Relaxed structures: ThOI2

One point defect at a time was put into ThOI2: O vacancy; I vacancy (site 2 of 2). The perfect cell has 28 atoms. Its lattice was held, and the atoms relaxed.

ThOI2 (R3m), relaxed in r2SCAN+D3(BJ) (our DFT code):
{"group": "R3m", "cell": {"a": 4.034, "c": 24.642}, "sites": [["I", "3a", 0, 0, 0.5706], ["I", "3a", 0, 0, 0.7629], ["O", "3a", 0, 0, 0.3334], ["Th", "3a", 0, 0, 0.0001]]}

ThOI2 (R3m), relaxed in rVV10 (VASP):
{"group": "R3m", "cell": {"a": 4.08, "c": 24.582}, "sites": [["I", "3a", 0, 0, 0.5687], ["I", "3a", 0, 0, 0.7648], ["O", "3a", 0, 0, 0.3334], ["Th", "3a", 0, 0, 0.0001]]}

ThOI2 (R3m), relaxed in LDA (our DFT code):
{"group": "R3m", "cell": {"a": 3.975, "c": 23.828}, "sites": [["I", "3a", 0, 0, 0.2355], ["I", "3a", 0, 0, 0.431], ["O", "3a", 0, 0, 0.6666], ["Th", "3a", 0, 0, 0.9999]]}

A neutral O vacancy in ThOI2 (R3m), 28-atom cell, relaxed in r2SCAN+D3(BJ) (our DFT code):
{"group": "R3", "cell": {"a": 10.674, "c": 24.642}, "sites": [["I", "3a", 0, 0, 0.7125], ["I", "3a", 0, 0, 0.9063], ["I", "9b", 0.0456, 0.2285, 0.5683], ["I", "9b", 0.0458, 0.2286, 0.3843], ["I", "9b", 0.1456, 0.7178, 0.9076], ["I", "9b", 0.1456, 0.7183, 0.7117], ["O", "9b", 0.0452, 0.2344, 0.1429], ["O", "9b", 0.1447, 0.711, 0.4763], ["Th", "3a", 0, 0, 0.143], ["Th", "9b", 0.0474, 0.2383, 0.8096], ["Th", "9b", 0.1306, 0.7171, 0.143]]}

A neutral O vacancy in ThOI2 (R3m), 28-atom cell, relaxed in rVV10 (VASP):
{"group": "R3", "cell": {"a": 10.794, "c": 24.582}, "sites": [["I", "3a", 0, 0, 0.0919], ["I", "3a", 0, 0, 0.2893], ["I", "9b", 0.0513, 0.8125, 0.757], ["I", "9b", 0.0521, 0.8125, 0.957], ["I", "9b", 0.1505, 0.4385, 0.0965], ["I", "9b", 0.1507, 0.4384, 0.2842], ["O", "9b", 0.0447, 0.8116, 0.1904], ["O", "9b", 0.144, 0.432, 0.5237], ["Th", "3a", 0, 0, 0.8571], ["Th", "9b", 0.0505, 0.7965, 0.5237], ["Th", "9b", 0.1424, 0.4282, 0.857]]}

A neutral O vacancy in ThOI2 (R3m), 28-atom cell, relaxed in LDA (our DFT code):
{"group": "R3", "cell": {"a": 10.517, "c": 23.828}, "sites": [["I", "3a", 0, 0, 0.1397], ["I", "3a", 0, 0, 0.3363], ["I", "9b", 0.0453, 0.2275, 0.9983], ["I", "9b", 0.0454, 0.2274, 0.8114], ["I", "9b", 0.1461, 0.7187, 0.1385], ["I", "9b", 0.1462, 0.7182, 0.3379], ["O", "9b", 0.0454, 0.2351, 0.5715], ["O", "9b", 0.1451, 0.7119, 0.9048], ["Th", "3a", 0, 0, 0.5715], ["Th", "9b", 0.0478, 0.2388, 0.2382], ["Th", "9b", 0.1296, 0.717, 0.5716]]}

A neutral I vacancy (site 2 of 2) in ThOI2 (R3m), 28-atom cell, spin-polarized, relaxed in r2SCAN+D3(BJ) (our DFT code):
{"group": "R3", "cell": {"a": 10.674, "c": 24.642}, "sites": [["I", "3a", 0, 0, 0.566], ["I", "9b", 0.0502, 0.2352, 0.2376], ["I", "9b", 0.0505, 0.2446, 0.43], ["I", "9b", 0.1404, 0.7123, 0.5699], ["I", "9b", 0.143, 0.7197, 0.7627], ["O", "3a", 0, 0, 0.3357], ["O", "9b", 0.0527, 0.2393, 0.9994], ["O", "9b", 0.1582, 0.71, 0.3371], ["Th", "3a", 0, 0, 0.0004], ["Th", "9b", 0.0477, 0.2432, 0.6617], ["Th", "9b", 0.1421, 0.7128, 0.0023]]}

A neutral I vacancy (site 2 of 2) in ThOI2 (R3m), 28-atom cell, spin-polarized, relaxed in rVV10 (VASP):
{"group": "R3", "cell": {"a": 10.794, "c": 24.582}, "sites": [["I", "3a", 0, 0, 0.4358], ["I", "9b", 0.0455, 0.8074, 0.0987], ["I", "9b", 0.0534, 0.8096, 0.902], ["I", "9b", 0.1388, 0.4215, 0.2348], ["I", "9b", 0.1485, 0.4315, 0.4308], ["O", "3a", 0, 0, 0.6641], ["O", "9b", 0.0433, 0.8245, 0.3295], ["O", "9b", 0.1468, 0.4273, 0.6672], ["Th", "3a", 0, 0, 0.9994], ["Th", "9b", 0.0456, 0.8083, 0.6642], ["Th", "9b", 0.1378, 0.4232, 0.0051]]}

A neutral I vacancy (site 2 of 2) in ThOI2 (R3m), 28-atom cell, spin-polarized, relaxed in LDA (our DFT code):
{"group": "R3", "cell": {"a": 10.517, "c": 23.828}, "sites": [["I", "3a", 0, 0, 0.5657], ["I", "9b", 0.0486, 0.2431, 0.4316], ["I", "9b", 0.0492, 0.2349, 0.236], ["I", "9b", 0.1399, 0.7122, 0.5684], ["I", "9b", 0.1437, 0.7192, 0.7642], ["O", "3a", 0, 0, 0.3355], ["O", "9b", 0.0523, 0.2393, 0.9992], ["O", "9b", 0.1556, 0.7109, 0.3373], ["Th", "3a", 0, 0, 0.0002], ["Th", "9b", 0.0482, 0.2445, 0.6621], ["Th", "9b", 0.1407, 0.711, 0.0021]]}
